Relaxed structures: I4mm Pb2ZrTiO6(100) [perovskite (110)] on Pm-3m BaSnO3(110)

1 cell of Pb2ZrTiO6(100) on 2 of BaSnO3(110), with [010] along [1-10]; the film is strained by +2.6% and −0.5% in the plane and −0.3% along its normal. The learned potential PET-MAD placed the film on the substrate, for up to three pairs of terminations. DFT then relaxed up to 6 Å on each side of the interface, with the rest of the substrate held and the rest of the film rigid, and the same atoms of each slab alone.

The interface (14 Ba, 84 O, 14 Pb, 14 Sn, 7 Ti and 7 Zr atoms), relaxed in r2SCAN+rVV10:
140
Lattice="0 5.8312 0 -8.2465 0 0 0 0 53.76" pbc="T T F"
O -6.184 4.471 6.991
O -2.061 4.471 6.991
Ba -8.245 5.684 8
Ba -4.122 5.684 8
O -8.245 2.621 8.143
O -4.122 2.621 8.143
Sn -6.183 2.974 8.241
Sn -2.06 2.974 8.241
O -6.185 1.304 9.439
O -2.061 1.304 9.439
O -6.188 4.23 9.812
O -2.065 4.23 9.812
O -4.124 0.017 11.071
O -0.001 0.017 11.071
Ba -4.126 2.889 11.121
Ba -0.003 2.889 11.121
Sn -6.185 5.826 11.075
Sn -2.062 5.826 11.075
O -6.185 1.458 12.544
O -2.062 1.458 12.544
O -6.185 4.373 12.544
O -2.062 4.373 12.544
Ba -4.123 0 14.001
Ba 0 0 14.001
Sn -6.185 2.916 14.001
O -4.123 2.916 14.001
Sn -2.062 2.916 14.001
O 0 2.916 14.001
O -6.185 1.458 15.459
O -2.062 1.458 15.459
O -6.185 4.373 15.459
O -2.062 4.373 15.459
Sn -6.185 0 16.917
O -4.123 0 16.917
Sn -2.062 0 16.917
O 0 0 16.917
Ba -4.123 2.916 16.917
Ba 0 2.916 16.917
O -6.185 1.458 18.375
O -2.062 1.458 18.375
O -6.185 4.373 18.375
O -2.062 4.373 18.375
Ba -4.123 0 19.833
Ba 0 0 19.833
Sn -6.185 2.916 19.833
O -4.123 2.916 19.833
Sn -2.062 2.916 19.833
O 0 2.916 19.833
O -6.185 1.458 21.29
O -2.062 1.458 21.29
O -6.185 4.373 21.29
O -2.062 4.373 21.29
Sn -6.186 0.002 22.746
Ba -4.124 2.917 22.744
Ba 0 2.918 22.745
Sn -2.06 5.829 22.745
O 0 5.828 22.734
O -4.121 0.003 22.751
O -6.198 1.476 24.178
O -2.039 1.454 24.208
O -6.192 4.389 24.216
O -2.053 4.378 24.207
Ba -0.019 0.011 25.643
O -4.111 2.908 25.638
Ba -4.114 0.003 25.651
Sn -6.181 2.91 25.66
Sn -2.07 2.907 25.67
O -0.003 2.93 25.699
O -6.146 1.395 27.028
O -2.055 1.356 27.103
O -6.084 4.322 27.14
O -2.024 4.324 27.15
Ti -2.121 0.127 28.525
Pb -4.266 3.265 28.549
Pb -0.23 3.275 28.466
O -4.019 5.719 28.547
O -0.037 5.704 28.486
Zr -6.252 0.1 28.564
O -1.954 4.364 29.849
O -1.951 1.345 29.937
O -6.09 4.282 29.968
O -6.079 1.455 30.05
O -4.118 2.81 31.332
Ti -6.285 3.014 31.345
Pb -0.269 0.253 31.404
Pb -4.341 0.366 31.37
O -8.137 2.825 31.367
Zr -2.126 3.023 31.352
O -6.031 1.464 32.719
O -1.936 1.365 32.775
O -6.068 4.259 32.788
O -1.904 4.392 32.825
Zr -6.266 0.084 34.188
Ti -2.164 0.107 34.19
Pb -4.441 3.118 34.196
Pb -0.256 3.248 34.19
O -8.242 5.724 34.187
O -3.998 5.745 34.187
O -1.905 4.387 35.544
O -1.939 1.365 35.6
O -6.059 4.28 35.609
O -6.027 1.477 35.658
Pb -0.318 0.202 37.029
Pb -4.379 0.332 37.024
O -8.121 2.83 37.021
O -4.119 2.808 37.02
Ti -6.288 3.023 37.023
Zr -2.143 3 37.022
O -1.936 1.365 38.442
O -6.028 1.471 38.378
O -6.062 4.28 38.434
O -1.904 4.392 38.492
Zr -6.266 0.084 39.855
Ti -2.164 0.107 39.857
Pb -4.441 3.118 39.863
Pb -0.256 3.248 39.858
O -8.242 5.724 39.854
O -3.998 5.745 39.854
O -1.905 4.387 41.212
O -1.939 1.365 41.267
O -6.027 1.477 41.325
O -6.059 4.28 41.276
Pb -4.339 0.344 42.593
O -8.13 2.887 42.671
Ti -6.296 3.049 42.718
Zr -2.096 2.963 42.676
Pb -0.193 0.275 42.812
O -4.103 2.773 42.776
O -6.159 1.344 43.824
O -1.961 4.471 44.074
O -6.068 4.144 44.227
O -1.851 1.511 44.274
Ti -2.235 5.725 45.392
O -4.12 0.016 45.478
Zr -6.207 0.415 45.522
Pb -4.36 3.138 45.456
O -8.136 5.686 45.458
Pb -0.264 3.409 45.769
O -6.104 2.058 46.526
O -1.952 4.689 46.774

The strained slab of I4mm Pb2ZrTiO6(100) [perovskite (110)] alone (42 O, 14 Pb, 7 Ti and 7 Zr atoms), relaxed in r2SCAN+rVV10:
70
Lattice="0 5.8312 0 -8.2465 0 0 0 0 33.6" pbc="T T F"
O -5.779 0.916 6.916
O -2.174 0.71 7.044
Pb -3.96 2.062 7.357
O -8.227 5.42 8.518
Zr -6.163 5.817 8.552
Ti -1.976 5.821 8.625
Pb -0.003 3.063 8.673
O -3.993 0.179 8.878
O -2.053 4.037 9.458
O -6.067 3.965 9.601
O -1.745 1.285 9.916
O -6.273 1.269 10.041
O -8.136 2.91 11.112
Pb -4.219 0.305 11.228
Ti -6.161 2.986 11.172
Zr -2.139 2.992 11.199
O -4.142 2.698 11.265
Pb -0.036 0.311 11.377
O -1.929 1.342 12.632
O -6.15 1.51 12.641
O -6.051 4.294 12.556
O -1.897 4.37 12.681
Zr -6.26 0.061 14.045
Ti -2.158 0.084 14.046
Pb -0.249 3.225 14.047
O -8.236 5.701 14.043
O -3.991 5.723 14.044
Pb -4.435 3.095 14.052
O -1.899 4.364 15.401
O -1.933 1.342 15.457
O -6.02 1.454 15.515
O -6.053 4.258 15.465
Pb -0.311 0.179 16.886
Pb -4.373 0.309 16.881
O -8.115 2.807 16.877
O -4.112 2.786 16.877
Ti -6.281 3 16.88
Zr -2.137 2.977 16.878
O -6.022 1.448 18.234
O -1.929 1.342 18.299
O -6.056 4.258 18.29
O -1.897 4.37 18.348
Zr -6.26 0.061 19.712
Ti -2.158 0.084 19.713
Pb -4.435 3.095 19.719
Pb -0.249 3.225 19.714
O -8.236 5.701 19.71
O -3.991 5.723 19.711
O -1.933 1.342 21.123
O -6.053 4.258 21.132
O -1.899 4.364 21.068
O -6.02 1.454 21.182
Pb -4.332 0.322 22.45
O -8.123 2.864 22.527
Zr -2.089 2.941 22.532
O -4.097 2.75 22.632
Ti -6.289 3.026 22.575
Pb -0.187 0.253 22.669
O -6.153 1.321 23.681
O -1.954 4.449 23.93
O -1.845 1.488 24.131
O -6.062 4.121 24.084
Ti -2.229 5.702 25.249
Pb -4.354 3.116 25.313
O -8.13 5.663 25.314
O -4.113 5.825 25.335
Zr -6.2 0.392 25.378
Pb -0.258 3.386 25.625
O -6.097 2.035 26.383
O -1.945 4.666 26.631
